Relaxed structures: P2/c MgWO4(110) on P41212 SiO2(001)

2 cells of MgWO4(110) on 3 of SiO2(001), with [001] along [100]; the film is strained by +1.6% and +0.8% in the plane and −1.1% along its normal. The learned potential PET-MAD placed the film on the substrate, for up to three pairs of terminations. DFT then relaxed up to 6 Å on each side of the interface, with the rest of the substrate held and the rest of the film rigid, and the same atoms of each slab alone.

The interface (24 Mg, 162 O, 33 Si and 24 W atoms), relaxed in r2SCAN+rVV10:
243
Lattice="4.9536 0 0 0 14.861 0 0 0 53.76" pbc="T T F"
O 4.165 1.311 6.58
O 4.165 6.264 6.58
O 4.165 11.218 6.58
Si 0.475 0.944 7.325
Si 0.475 5.897 7.325
Si 0.475 10.851 7.325
O 1.103 4.433 7.492
O 1.103 9.387 7.492
O 1.103 14.34 7.492
O 1.343 1.916 8.261
O 1.343 6.87 8.261
O 1.343 11.824 8.261
Si 1.529 3.457 8.711
Si 1.529 8.41 8.711
Si 1.529 13.364 8.711
O 3.064 3.669 9.148
O 3.064 8.622 9.148
O 3.064 13.576 9.148
O 0.587 3.775 9.99
O 0.587 8.728 9.99
O 0.587 13.682 9.99
Si 4 3.99 10.423
Si 4 8.944 10.423
Si 4 13.897 10.423
O 3.791 0.576 10.861
O 3.791 5.529 10.861
O 3.791 10.483 10.861
O 3.651 3.046 11.681
O 3.651 7.999 11.681
O 3.651 12.953 11.681
Si 3.441 1.513 12.131
Si 3.441 6.466 12.131
Si 3.441 11.42 12.131
O 1.908 1.302 12.581
O 1.908 6.256 12.581
O 1.908 11.21 12.581
O 4.385 1.174 13.395
O 4.385 6.128 13.395
O 4.385 11.082 13.395
Si 0.964 0.964 13.845
Si 0.964 5.918 13.845
Si 0.964 10.872 13.845
O 1.174 4.385 14.295
O 1.174 9.338 14.295
O 1.174 14.292 14.295
O 1.302 1.908 15.109
O 1.302 6.862 15.109
O 1.302 11.815 15.109
Si 1.513 3.441 15.559
Si 1.513 8.395 15.559
Si 1.513 13.348 15.559
O 3.046 3.651 16.009
O 3.046 8.605 16.009
O 3.046 13.559 16.009
O 0.569 3.779 16.823
O 0.569 8.733 16.823
O 0.569 13.687 16.823
Si 3.989 3.989 17.273
Si 3.989 8.943 17.273
Si 3.989 13.897 17.273
O 3.779 0.569 17.722
O 3.779 5.523 17.722
O 3.779 10.476 17.722
O 3.651 3.046 18.536
O 3.651 7.999 18.536
O 3.651 12.953 18.536
Si 3.441 1.513 18.986
Si 3.441 6.466 18.986
Si 3.441 11.42 18.986
O 1.878 1.292 19.321
O 1.904 11.162 19.43
O 1.949 6.154 19.5
O 4.443 6.14 20.25
O 4.361 1.278 20.276
O 4.363 11.111 20.257
Si 0.957 0.979 20.602
Si 0.936 10.859 20.686
Si 1.001 5.912 20.793
O 1.01 14.254 20.91
O 1.022 9.331 21.176
O 1.19 4.431 21.438
O 1.496 1.864 21.836
O 1.286 11.814 21.936
O 1.442 6.926 21.975
Si 1.418 13.391 22.209
Si 1.576 3.319 22.549
Si 1.365 8.453 22.482
O 2.974 13.702 22.479
O 2.737 9.057 23.097
O 3.034 3.54 23.211
O 4.078 1.165 23.254
O 0.436 13.792 23.433
Si 3.921 14.458 23.532
O 0.267 8.519 23.661
O 0.585 3.285 23.842
Si 4.077 2.59 24.044
Si 3.754 8.656 24.299
O 3.131 7.181 24.78
O 3.113 14.323 24.933
O 3.753 2.373 25.591
O 3.783 9.594 25.592
O 0.783 5.888 25.835
O 0.747 13.31 25.979
W 2.22 6.851 26.355
O 1.435 1.105 26.534
Mg 2.236 3.168 26.504
W 2.193 14.348 26.543
O 3.164 4.993 26.593
O 1.473 8.475 26.582
Mg 2.319 10.471 26.55
O 3.184 12.324 26.682
O 0.495 3.681 27.374
O 3.831 7.175 27.423
O 0.554 11.029 27.404
Mg 4.656 1.688 27.492
Mg 4.707 9.019 27.541
O 3.794 14.639 27.482
W 4.731 5.32 27.64
W 4.749 12.644 27.601
O 1.348 6.264 28.192
O 1.393 13.705 28.242
O 2.995 2.551 28.319
O 3.048 9.936 28.345
O 4.023 5.161 29.274
O 4.081 12.6 29.279
O 0.716 1.515 29.406
O 0.725 8.926 29.416
W 2.28 2.477 29.973
Mg 2.312 6.115 29.979
W 2.289 9.898 29.979
Mg 2.348 13.539 29.994
O 3.23 0.524 30.187
O 1.551 4.098 30.157
O 3.233 7.939 30.189
O 1.568 11.519 30.152
O 3.857 2.775 30.984
O 0.595 6.65 30.99
O 3.857 10.206 30.984
O 0.595 14.08 30.99
W 4.788 0.816 31.191
Mg 4.767 4.624 31.183
W 4.788 8.247 31.191
Mg 4.767 12.054 31.183
O 1.407 1.8 31.732
O 1.407 9.231 31.732
O 3.058 5.557 31.876
O 3.058 12.987 31.876
O 4.053 0.75 32.837
O 4.053 8.181 32.837
O 0.751 4.51 32.977
O 0.751 11.941 32.977
Mg 2.343 1.685 33.529
W 2.321 5.495 33.522
Mg 2.343 9.115 33.529
W 2.321 12.925 33.522
O 3.254 3.532 33.726
O 1.562 7.094 33.718
O 3.254 10.963 33.726
O 1.562 14.524 33.718
O 0.616 2.225 34.543
O 3.878 5.781 34.537
O 0.616 9.656 34.543
O 3.878 13.212 34.537
Mg 4.788 0.199 34.736
W 4.809 3.822 34.744
Mg 4.788 7.63 34.736
W 4.809 11.253 34.744
O 1.428 4.806 35.285
O 1.428 12.237 35.285
O 3.079 1.132 35.429
O 3.079 8.563 35.429
O 4.075 3.756 36.391
O 4.075 11.187 36.391
O 0.773 0.086 36.53
O 0.773 7.516 36.53
W 2.342 1.07 37.075
Mg 2.364 4.691 37.081
W 2.342 8.5 37.075
Mg 2.364 12.121 37.081
O 1.583 2.669 37.27
O 3.275 6.538 37.279
O 1.583 10.099 37.27
O 3.275 13.968 37.279
O 3.9 1.357 38.09
O 0.638 5.231 38.096
O 3.9 8.787 38.09
O 0.638 12.662 38.096
Mg 4.81 3.205 38.289
W 4.831 6.828 38.297
Mg 4.81 10.635 38.289
W 4.831 14.259 38.297
O 1.449 0.382 38.838
O 1.449 7.812 38.838
O 3.1 4.138 38.982
O 3.1 11.569 38.982
O 4.096 6.762 39.943
O 4.096 14.192 39.943
O 0.794 3.092 40.083
O 0.794 10.522 40.083
Mg 2.386 0.266 40.634
W 2.363 4.076 40.628
Mg 2.386 7.697 40.634
W 2.363 11.506 40.628
O 3.296 2.113 40.832
O 1.605 5.675 40.823
O 3.296 9.544 40.832
O 1.605 13.105 40.823
O 3.908 4.37 41.644
O 3.908 11.8 41.644
O 0.666 0.812 41.67
O 0.666 8.243 41.67
W 4.852 2.408 41.825
W 4.852 9.839 41.825
Mg 4.863 6.2 41.896
Mg 4.863 13.63 41.896
O 1.46 3.405 42.367
O 1.46 10.836 42.367
O 3.193 7.146 42.577
O 3.193 14.576 42.577
O 4.136 2.391 43.49
O 4.136 9.821 43.49
O 0.973 6.073 43.604
O 0.973 13.503 43.604
Mg 2.375 3.408 44.113
Mg 2.375 10.839 44.113
W 2.49 6.955 44.239
W 2.49 14.385 44.239
O 1.905 1.257 44.512
O 3.386 5.111 44.506
O 1.905 8.688 44.512
O 3.386 12.541 44.506
Mg 0.097 1.669 45.107
Mg 0.097 9.099 45.107
O 0.721 3.675 45.319
O 4.101 7.334 45.282
O 0.721 11.105 45.319
O 4.101 14.765 45.282
W 0.022 5.389 45.658
W 0.022 12.82 45.658
O 1.533 6.378 45.986
O 1.533 13.809 45.986
O 4.289 5.162 47.191
O 4.289 12.592 47.191

The strained slab of P2/c MgWO4(110) alone (24 Mg, 96 O and 24 W atoms), relaxed in r2SCAN+rVV10:
144
Lattice="4.9536 0 0 0 14.861 0 0 0 35.84" pbc="T T F"
O 2.876 7.15 6.636
O 2.876 14.581 6.637
O 0.674 5.937 7.832
O 0.674 13.367 7.832
W 2.186 6.925 8.168
W 2.186 14.356 8.168
O 1.493 1.21 8.503
O 3.059 4.996 8.548
O 1.494 8.64 8.503
O 3.059 12.426 8.548
Mg 2.11 3.223 8.701
Mg 2.11 10.654 8.701
O 0.308 3.645 9.312
O 3.784 7.215 9.321
O 0.308 11.075 9.312
O 3.784 14.646 9.321
W 4.676 5.38 9.586
W 4.676 12.81 9.586
Mg 4.792 1.489 9.711
Mg 4.792 8.919 9.71
O 1.236 6.262 10.222
O 1.236 13.693 10.222
O 3.026 2.507 10.334
O 3.027 9.937 10.334
O 3.972 5.183 11.249
O 3.973 12.613 11.249
O 0.749 1.49 11.457
O 0.749 8.92 11.457
Mg 2.302 6.127 11.932
Mg 2.302 13.557 11.932
W 2.31 2.483 11.998
W 2.31 9.913 11.998
O 3.252 0.523 12.183
O 1.544 4.081 12.154
O 3.252 7.954 12.183
O 1.544 11.511 12.154
O 3.866 2.778 12.998
O 0.604 6.653 13.004
O 3.866 10.209 12.998
O 0.604 14.083 13.004
W 4.797 0.819 13.205
Mg 4.776 4.626 13.197
W 4.797 8.25 13.205
Mg 4.776 12.057 13.197
O 1.415 1.803 13.746
O 1.415 9.234 13.746
O 3.066 5.56 13.89
O 3.066 12.99 13.89
O 4.062 0.753 14.852
O 4.062 8.183 14.852
O 0.76 4.513 14.992
O 0.76 11.944 14.992
Mg 2.352 1.688 15.543
W 2.329 5.497 15.536
Mg 2.352 9.118 15.543
W 2.329 12.928 15.536
O 3.263 3.535 15.741
O 1.571 7.096 15.732
O 3.263 10.965 15.741
O 1.571 14.527 15.732
O 0.625 2.228 16.557
O 3.887 5.784 16.552
O 0.625 9.659 16.557
O 3.887 13.215 16.552
Mg 4.797 0.202 16.75
Mg 4.797 7.632 16.75
W 4.818 3.825 16.758
W 4.818 11.255 16.758
O 1.437 4.809 17.299
O 1.437 12.24 17.299
O 3.088 1.135 17.443
O 3.088 8.566 17.443
O 4.084 3.759 18.405
O 4.084 11.189 18.405
O 0.782 0.089 18.545
O 0.782 7.519 18.545
W 2.351 1.073 19.089
Mg 2.373 4.694 19.096
W 2.351 8.503 19.089
Mg 2.373 12.124 19.096
O 1.592 2.672 19.285
O 3.284 6.541 19.294
O 1.592 10.102 19.285
O 3.284 13.971 19.294
O 3.909 1.359 20.104
O 0.647 5.234 20.11
O 3.909 8.79 20.104
O 0.647 12.664 20.11
Mg 4.819 3.208 20.303
W 4.84 6.831 20.311
Mg 4.819 10.638 20.303
W 4.84 14.261 20.311
O 1.458 0.385 20.852
O 1.458 7.815 20.852
O 3.109 4.141 20.996
O 3.109 11.572 20.996
O 4.105 6.765 21.958
O 4.105 14.195 21.958
O 0.803 3.094 22.098
O 0.803 10.525 22.098
Mg 2.394 0.269 22.649
W 2.372 4.079 22.642
Mg 2.394 7.7 22.649
W 2.372 11.509 22.642
O 3.305 2.116 22.846
O 1.613 5.678 22.838
O 3.305 9.547 22.846
O 1.613 13.108 22.838
O 0.675 0.815 23.685
O 3.917 4.372 23.658
O 0.675 8.245 23.685
O 3.917 11.803 23.658
W 4.861 2.411 23.84
W 4.861 9.841 23.84
Mg 4.872 6.203 23.91
Mg 4.872 13.633 23.91
O 1.468 3.408 24.381
O 1.468 10.839 24.381
O 3.202 7.148 24.591
O 3.202 14.579 24.591
O 4.145 2.394 25.505
O 4.145 9.824 25.505
O 0.982 6.076 25.618
O 0.982 13.506 25.618
Mg 2.384 3.411 26.127
Mg 2.384 10.841 26.127
W 2.498 6.957 26.254
W 2.498 14.388 26.254
O 1.914 1.26 26.527
O 3.395 5.114 26.521
O 1.914 8.69 26.527
O 3.395 12.544 26.521
Mg 0.106 1.671 27.122
Mg 0.106 9.102 27.122
O 0.73 3.677 27.333
O 4.11 7.337 27.297
O 0.73 11.108 27.333
O 4.11 14.767 27.297
W 0.031 5.392 27.672
W 0.031 12.823 27.672
O 1.542 6.381 28
O 1.542 13.812 28
O 4.298 5.164 29.205
O 4.298 12.595 29.205

The interface (24 Mg, 162 O, 33 Si and 24 W atoms), relaxed in r2SCAN+rVV10:
243
Lattice="4.9536 0 0 0 14.861 0 0 0 56" pbc="T T F"
O 3.043 1.301 7.489
O 3.043 6.255 7.489
O 3.043 11.208 7.489
Si 1.907 0.943 8.415
Si 1.907 5.896 8.415
Si 1.907 10.85 8.415
O 1.261 4.457 8.715
O 1.261 9.41 8.715
O 1.261 14.364 8.715
O 1.221 1.936 9.487
O 1.221 6.889 9.487
O 1.221 11.843 9.487
Si 1.504 3.454 9.962
Si 1.504 8.407 9.962
Si 1.504 13.361 9.962
O 3.039 3.633 10.434
O 3.039 8.587 10.434
O 3.039 13.54 10.434
O 0.56 3.786 11.222
O 0.56 8.74 11.222
O 0.56 13.693 11.222
Si 3.986 3.989 11.69
Si 3.986 8.943 11.69
Si 3.986 13.896 11.69
O 3.769 0.571 12.133
O 3.769 5.525 12.133
O 3.769 10.479 12.133
O 3.651 3.046 12.954
O 3.651 7.999 12.954
O 3.651 12.953 12.954
Si 3.441 1.513 13.404
Si 3.441 6.466 13.404
Si 3.441 11.42 13.404
O 1.908 1.302 13.854
O 1.908 6.256 13.854
O 1.908 11.21 13.854
O 4.385 1.174 14.668
O 4.385 6.128 14.668
O 4.385 11.082 14.668
Si 0.964 0.964 15.118
Si 0.964 5.918 15.118
Si 0.964 10.872 15.118
O 1.174 4.385 15.568
O 1.174 9.338 15.568
O 1.174 14.292 15.568
O 1.302 1.908 16.382
O 1.302 6.862 16.382
O 1.302 11.815 16.382
Si 1.513 3.441 16.832
Si 1.513 8.395 16.832
Si 1.513 13.348 16.832
O 3.046 3.651 17.282
O 3.046 8.605 17.282
O 3.046 13.559 17.282
O 0.569 3.779 18.096
O 0.569 8.733 18.096
O 0.569 13.687 18.096
Si 3.989 3.989 18.546
Si 3.989 8.943 18.546
Si 3.989 13.897 18.546
O 3.779 0.569 18.995
O 3.779 5.523 18.995
O 3.779 10.476 18.995
O 3.651 3.046 19.809
O 3.651 7.999 19.809
O 3.651 12.953 19.809
Si 3.441 1.513 20.259
Si 3.441 6.466 20.259
Si 3.441 11.42 20.259
O 1.886 1.241 20.594
O 1.889 6.321 20.71
O 1.939 11.231 20.799
O 4.381 1.138 21.513
O 4.338 6.131 21.532
O 4.431 11.086 21.526
Si 0.983 0.905 21.884
Si 0.924 5.958 21.95
Si 0.995 10.94 22.083
O 1.114 4.402 22.311
O 1.237 14.272 22.422
O 1.299 9.431 22.603
O 1.441 1.888 23.058
O 1.149 6.881 23.248
O 1.305 11.915 23.351
Si 1.507 3.42 23.508
Si 1.463 8.364 23.803
Si 1.524 13.46 23.8
O 3.04 3.713 23.893
O 2.965 8.231 24.389
O 2.997 13.716 24.418
O 4.062 1.264 24.509
O 0.482 3.535 24.76
Si 3.984 2.833 24.866
O 0.478 8.778 25.022
O 0.543 13.944 24.995
Si 4.053 14.66 25.243
Si 3.938 8.63 25.621
O 3.297 10.1 26.099
O 3.221 2.917 26.292
O 3.798 14.854 26.81
O 3.932 7.691 26.916
O 0.931 11.392 27.151
O 0.868 3.953 27.319
W 2.368 10.43 27.66
Mg 2.36 14.095 27.839
O 1.548 1.298 27.886
W 2.311 2.912 27.899
Mg 2.464 6.813 27.876
O 1.621 8.808 27.909
O 3.296 12.274 27.924
O 3.313 4.952 28.012
O 0.692 6.249 28.728
O 3.977 10.103 28.745
O 0.608 13.599 28.686
Mg 4.784 0.721 28.83
O 3.917 2.627 28.825
W 4.879 4.64 28.924
Mg 4.852 8.261 28.866
W 4.869 11.947 28.97
O 1.486 11.017 29.514
O 1.52 3.575 29.584
O 3.127 14.723 29.642
O 3.189 7.344 29.672
O 4.215 4.681 30.607
O 4.161 12.116 30.603
O 0.851 0.898 30.736
O 0.864 8.354 30.744
Mg 2.488 3.742 31.325
W 2.427 7.38 31.305
Mg 2.449 11.161 31.304
W 2.417 14.801 31.302
O 3.366 1.891 31.516
O 1.705 5.761 31.481
O 3.371 9.34 31.517
O 1.689 13.18 31.485
O 0.732 3.197 32.318
O 3.994 7.072 32.312
O 0.732 10.628 32.318
O 3.994 14.502 32.312
W 4.925 1.6 32.519
Mg 4.904 5.223 32.51
W 4.925 9.031 32.519
Mg 4.904 12.654 32.51
O 1.544 0.616 33.06
O 1.544 8.046 33.06
O 3.195 4.29 33.204
O 3.195 11.72 33.204
O 4.191 1.666 34.165
O 4.191 9.097 34.165
O 0.889 5.337 34.305
O 0.889 12.767 34.305
W 2.458 4.352 34.85
W 2.458 11.783 34.85
Mg 2.48 0.732 34.856
Mg 2.48 8.162 34.856
O 1.699 2.753 35.045
O 1.699 10.184 35.045
O 3.391 6.315 35.054
O 3.391 13.745 35.054
O 0.754 0.191 35.871
O 4.016 4.066 35.865
O 0.754 7.622 35.871
O 4.016 11.496 35.865
Mg 4.926 2.217 36.063
W 4.947 6.025 36.072
Mg 4.926 9.648 36.063
W 4.947 13.455 36.072
O 1.565 5.041 36.613
O 1.565 12.471 36.613
O 3.216 1.284 36.757
O 3.216 8.715 36.757
O 4.212 6.091 37.718
O 4.212 13.521 37.718
O 0.91 2.331 37.858
O 0.91 9.761 37.858
W 2.479 1.347 38.403
Mg 2.502 5.156 38.409
W 2.479 8.777 38.403
Mg 2.502 12.587 38.409
O 3.413 3.309 38.607
O 1.721 7.178 38.598
O 3.413 10.739 38.607
O 1.721 14.608 38.598
O 4.037 1.06 39.418
O 0.775 4.616 39.424
O 4.037 8.49 39.418
O 0.775 12.046 39.424
W 0.014 3.019 39.624
Mg 4.947 6.642 39.617
W 0.014 10.449 39.624
Mg 4.947 14.073 39.617
O 1.587 2.035 40.166
O 1.587 9.465 40.166
O 3.238 5.709 40.309
O 3.238 13.139 40.309
O 4.234 3.085 41.271
O 4.234 10.515 41.271
O 0.932 6.755 41.411
O 0.932 14.186 41.411
Mg 2.523 2.15 41.962
W 2.501 5.771 41.956
Mg 2.523 9.581 41.962
W 2.501 13.202 41.956
O 3.434 0.303 42.16
O 1.742 4.172 42.151
O 3.434 7.734 42.16
O 1.742 11.603 42.151
O 0.803 1.604 42.998
O 4.045 5.478 42.972
O 0.803 9.035 42.998
O 4.045 12.908 42.972
W 0.036 0.008 43.153
Mg 0.047 3.647 43.224
W 0.036 7.439 43.153
Mg 0.047 11.078 43.224
O 1.597 6.442 43.694
O 1.597 13.872 43.694
O 3.331 2.701 43.904
O 3.331 10.132 43.904
O 4.274 0.026 44.818
O 4.274 7.456 44.818
O 1.11 3.774 44.932
O 1.11 11.205 44.932
Mg 2.512 6.439 45.441
Mg 2.512 13.869 45.441
W 2.627 2.893 45.567
W 2.627 10.323 45.567
O 2.042 1.159 45.84
O 3.524 4.736 45.834
O 2.042 8.59 45.84
O 3.524 12.167 45.834
Mg 0.235 0.748 46.435
Mg 0.235 8.178 46.435
O 4.238 2.513 46.61
O 0.859 6.172 46.647
O 4.238 9.943 46.61
O 0.859 13.603 46.647
W 0.159 4.458 46.986
W 0.159 11.888 46.986
O 1.67 3.469 47.313
O 1.67 10.899 47.313
O 4.426 4.685 48.518
O 4.426 12.116 48.518

The interface (24 Mg, 162 O, 33 Si and 24 W atoms), relaxed in r2SCAN+rVV10:
243
Lattice="4.9536 0 0 0 14.861 0 0 0 56" pbc="T T F"
O 3.043 1.301 7.266
O 3.043 6.255 7.266
O 3.043 11.208 7.266
Si 1.907 0.943 8.191
Si 1.907 5.896 8.191
Si 1.907 10.85 8.191
O 1.261 4.457 8.491
O 1.261 9.41 8.491
O 1.261 14.364 8.491
O 1.221 1.936 9.263
O 1.221 6.889 9.263
O 1.221 11.843 9.263
Si 1.504 3.454 9.738
Si 1.504 8.407 9.738
Si 1.504 13.361 9.738
O 3.039 3.633 10.21
O 3.039 8.587 10.21
O 3.039 13.54 10.21
O 0.56 3.786 10.998
O 0.56 8.74 10.998
O 0.56 13.693 10.998
Si 3.986 3.989 11.466
Si 3.986 8.943 11.466
Si 3.986 13.896 11.466
O 3.769 0.571 11.909
O 3.769 5.525 11.909
O 3.769 10.479 11.909
O 3.651 3.046 12.73
O 3.651 7.999 12.73
O 3.651 12.953 12.73
Si 3.441 1.513 13.18
Si 3.441 6.466 13.18
Si 3.441 11.42 13.18
O 1.908 1.302 13.63
O 1.908 6.256 13.63
O 1.908 11.21 13.63
O 4.385 1.174 14.444
O 4.385 6.128 14.444
O 4.385 11.082 14.444
Si 0.964 0.964 14.894
Si 0.964 5.918 14.894
Si 0.964 10.872 14.894
O 1.174 4.385 15.344
O 1.174 9.338 15.344
O 1.174 14.292 15.344
O 1.302 1.908 16.158
O 1.302 6.862 16.158
O 1.302 11.815 16.158
Si 1.513 3.441 16.608
Si 1.513 8.395 16.608
Si 1.513 13.348 16.608
O 3.046 3.651 17.058
O 3.046 8.605 17.058
O 3.046 13.559 17.058
O 0.569 3.779 17.872
O 0.569 8.733 17.872
O 0.569 13.687 17.872
Si 3.989 3.989 18.322
Si 3.989 8.943 18.322
Si 3.989 13.897 18.322
O 3.779 0.569 18.771
O 3.779 5.523 18.771
O 3.779 10.476 18.771
O 3.651 3.046 19.585
O 3.651 7.999 19.585
O 3.651 12.953 19.585
Si 3.441 1.513 20.035
Si 3.441 6.466 20.035
Si 3.441 11.42 20.035
O 1.861 6.301 20.337
O 1.932 1.237 20.529
O 1.924 11.179 20.535
O 4.414 1.173 21.294
O 4.337 6.19 21.329
O 4.398 11.079 21.299
Si 0.947 5.886 21.59
Si 0.979 0.991 21.816
Si 0.963 10.871 21.797
O 1.085 4.312 21.853
O 1.149 9.343 22.309
O 1.173 14.36 22.42
O 1.404 6.763 22.867
O 1.348 2.006 23.018
O 1.288 11.834 23.05
Si 1.535 3.598 23.242
O 3.079 4.014 23.448
Si 1.513 8.262 23.44
Si 1.473 13.332 23.624
O 3.01 8.509 23.987
O 2.979 13.507 24.187
O 0.581 4.125 24.428
Si 3.972 4.476 24.735
O 0.528 8.333 24.734
O 3.911 6.135 24.826
O 0.507 13.545 24.906
Si 4.013 7.714 24.962
Si 3.955 13.454 25.473
O 3.401 3.794 26.011
O 3.745 0.022 26.349
O 3.595 8.119 26.532
O 3.677 12.334 26.55
O 2.293 1.947 27.796
Mg 3.243 3.716 27.836
O 3.967 5.6 27.915
W 2.94 0.356 27.955
W 3.285 7.168 28.08
Mg 3.672 11.675 28.261
O 1.575 6.948 28.405
O 1.62 14.112 28.354
O 4.894 2.92 28.637
O 0.066 10.287 28.585
O 4.009 0.287 29.405
O 4.047 7.825 29.566
O 2.281 4.029 29.658
O 2.3 11.422 29.658
W 0.747 3.025 30.172
W 0.769 10.397 30.193
O 4.658 12.41 30.223
Mg 0.711 14.273 30.191
Mg 0.751 6.785 30.269
O 1.501 1.39 30.406
O 1.554 8.825 30.44
O 4.796 4.964 30.465
O 2.499 6.276 31.226
O 2.472 13.719 31.227
O 4.139 2.732 31.252
O 4.167 10.185 31.251
Mg 3.229 0.918 31.422
W 3.215 4.637 31.462
Mg 3.259 8.303 31.453
W 3.201 12.108 31.46
O 1.674 3.681 32.017
O 1.636 11.179 31.976
O 0.008 7.386 32.138
O 4.945 14.791 32.133
O 3.945 4.766 33.096
O 3.945 12.196 33.096
O 2.293 1.006 33.236
O 2.293 8.436 33.236
W 0.724 0.021 33.78
Mg 0.702 3.831 33.787
W 0.724 7.452 33.78
Mg 0.702 11.261 33.787
O 4.745 1.984 33.985
O 1.483 5.853 33.976
O 4.745 9.414 33.985
O 1.483 13.283 33.976
O 2.428 3.291 34.802
O 4.12 7.165 34.796
O 2.428 10.721 34.802
O 4.12 14.596 34.796
W 3.189 1.694 35.002
Mg 3.21 5.317 34.994
W 3.189 9.124 35.002
Mg 3.21 12.747 34.994
O 1.617 0.71 35.543
O 1.617 8.14 35.543
O 4.919 4.383 35.687
O 4.919 11.814 35.687
O 3.923 1.76 36.649
O 3.923 9.19 36.649
O 2.272 5.43 36.789
O 2.272 12.861 36.789
Mg 0.68 0.825 37.34
W 0.703 4.446 37.333
Mg 0.68 8.256 37.34
W 0.703 11.876 37.333
O 1.461 2.847 37.529
O 4.723 6.408 37.538
O 1.461 10.277 37.529
O 4.723 13.839 37.538
O 4.098 4.159 38.349
O 4.098 11.59 38.349
O 2.407 0.285 38.355
O 2.407 7.715 38.355
Mg 3.189 2.311 38.547
Mg 3.189 9.741 38.547
W 3.168 6.118 38.555
W 3.168 13.549 38.555
O 1.595 5.134 39.096
O 1.595 12.565 39.096
O 4.898 1.378 39.24
O 4.898 8.808 39.24
O 3.902 6.184 40.202
O 3.902 13.615 40.202
O 2.251 2.424 40.342
O 2.251 9.855 40.342
W 0.681 1.44 40.886
Mg 0.659 5.25 40.893
W 0.681 8.871 40.886
Mg 0.659 12.68 40.893
O 4.702 3.402 41.091
O 1.44 7.272 41.082
O 4.702 10.833 41.091
O 1.44 14.702 41.082
O 4.077 1.153 41.902
O 2.385 4.709 41.908
O 4.077 8.584 41.902
O 2.385 12.14 41.908
W 3.146 3.112 42.108
Mg 3.167 6.736 42.1
W 3.146 10.543 42.108
Mg 3.167 14.166 42.1
O 1.574 2.128 42.649
O 1.574 9.559 42.649
O 4.877 5.802 42.793
O 4.877 13.233 42.793
O 3.879 3.169 43.744
O 3.879 10.599 43.744
O 2.2 6.852 43.917
O 2.2 14.282 43.917
W 0.637 5.869 44.444
W 0.637 13.299 44.444
Mg 0.628 2.23 44.453
Mg 0.628 9.661 44.453
O 1.417 4.276 44.624
O 1.417 11.707 44.624
O 4.653 0.397 44.684
O 4.653 7.827 44.684
O 2.343 1.703 45.467
O 4.046 5.557 45.467
O 2.343 9.134 45.467
O 4.046 12.988 45.467
Mg 3.162 3.7 45.62
Mg 3.162 11.131 45.62
W 3.082 0.096 45.682
W 3.082 7.527 45.682
O 4.879 2.886 46.29
O 1.492 6.543 46.252
O 4.879 10.316 46.29
O 1.492 13.974 46.252
O 3.716 0.088 47.335
O 3.716 7.519 47.335
O 2.445 3.563 47.463
O 2.445 10.994 47.463
W 0.764 3.222 47.852
Mg 0.415 6.691 47.932
W 0.764 10.653 47.852
Mg 0.415 14.121 47.932
O 0.218 4.803 48.557
O 0.218 12.233 48.557
O 0.704 1.692 48.734
O 0.704 9.122 48.734
